Relaxed surfaces of Ti7C6 (R-3m)

Miller indices refer to the conventional cell with roughly a = 3.1 Å, c = 52.0 Å. A slab's termination, or an adsorbate's site, needn't be the most stable one. Unless it was free, the lattice is the bulk crystal's, which may come from another functional.

A (0001) slab (6 C and 7 Ti atoms, net moment 3 μB), relaxed in r2SCAN:
13
Lattice="3.0718 0 0 -1.5359 2.6603 0 0 0 29.4177" pbc="T T F"
Ti 0 0 7.378
C 0 1.774 8.422
Ti 1.536 0.887 9.798
C 0 0 10.965
Ti 0 1.774 12.245
C 1.536 0.887 13.463
Ti 0 0 14.709
C 0 1.774 15.954
Ti 1.536 0.887 17.173
C 0 0 18.452
Ti 0 1.774 19.619
C 1.536 0.887 20.995
Ti 0 0 22.04

A (1 0 -1 16) slab (30 C and 35 Ti atoms, net moment 0.9 μB), relaxed in r2SCAN:
65
Lattice="3.0718 0 0 0 22.3953 0 0 0 24.0288" pbc="T T F"
C 0 18.234 7.295
Ti 1.536 19.547 7.336
C 0 15.158 7.552
Ti 1.536 16.605 7.562
C 0 12.117 7.787
Ti 1.536 13.622 7.789
C 0 9.085 8.014
Ti 1.536 10.608 8.023
C 0 6.049 8.22
Ti 1.536 7.602 8.251
C 0 2.981 8.392
Ti 1.536 4.633 8.423
Ti 1.536 1.666 8.507
C 1.536 19.96 9.328
Ti 0 21.367 9.374
C 1.536 16.85 9.607
Ti 0 18.332 9.554
C 1.536 13.803 9.848
Ti 0 15.306 9.775
Ti 0 12.278 10.003
C 1.536 10.765 10.086
Ti 0 9.252 10.234
C 1.536 7.721 10.319
Ti 0 6.228 10.436
Ti 0 3.203 10.508
C 1.536 4.638 10.53
Ti 1.536 0.663 11.383
C 0 21.639 11.42
Ti 1.536 20.037 11.578
C 0 18.546 11.659
Ti 1.536 17.005 11.784
C 0 15.491 11.897
Ti 1.536 13.968 12.014
C 0 12.446 12.132
Ti 1.536 10.931 12.245
C 0 9.391 12.37
Ti 1.536 7.9 12.451
Ti 1.536 4.878 12.646
C 0 6.298 12.608
C 1.536 0.904 13.498
Ti 0 2.339 13.521
Ti 0 21.709 13.593
C 1.536 20.216 13.71
Ti 0 18.685 13.794
C 1.536 17.172 13.943
Ti 0 15.659 14.026
C 1.536 14.134 14.181
Ti 0 12.631 14.254
C 1.536 11.087 14.422
Ti 0 9.605 14.475
Ti 0 6.57 14.655
C 1.536 7.977 14.7
Ti 1.536 3.875 15.522
Ti 1.536 0.909 15.606
C 0 2.561 15.637
Ti 1.536 20.335 15.778
C 0 21.888 15.808
Ti 1.536 17.329 16.006
C 0 18.852 16.015
Ti 1.536 14.315 16.24
C 0 15.82 16.242
Ti 1.536 11.332 16.467
C 0 12.779 16.477
Ti 1.536 8.39 16.693
C 0 9.703 16.734
